Relaxed structures from a DFT study of gaseous Ir(CO)(NO); name: carbonyl(nitrosyl)iridium

They can include metastable forms and fragments. An ion may have rearranged or come apart. Learned potentials proposed many of the starting structures.

The neutral form of Ir(CO)(NO) (1 C, 1 Ir, 1 N and 2 O atoms, singlet), relaxed in ωB97X-D3(BJ):
5
pbc="F F F"
Ir 0.955 0.35 -0.261
C -0.076 -0.768 -1.325
O -0.854 -1.444 -1.819
N 0.384 0.905 1.283
O -0.409 0.958 2.121

The cation of Ir(CO)(NO) (1 C, 1 Ir, 1 N and 2 O atoms, charge +1, doublet), relaxed in ωB97X-D3(BJ):
5
pbc="F F F"
Ir 0.75 0.213 -0.295
C -0.442 -0.886 -1.41
O -1.19 -1.506 -1.968
N 0.655 0.951 1.339
O 0.227 1.227 2.335

The anion of Ir(CO)(NO) (1 C, 1 Ir, 1 N and 2 O atoms, charge -1, doublet), relaxed in ωB97X-D3(BJ):
5
pbc="F F F"
Ir 0.564 0.507 -0.239
C -0.021 -0.581 -1.575
O -0.512 -1.355 -2.305
N 0.229 0.777 1.516
O -0.26 0.651 2.603
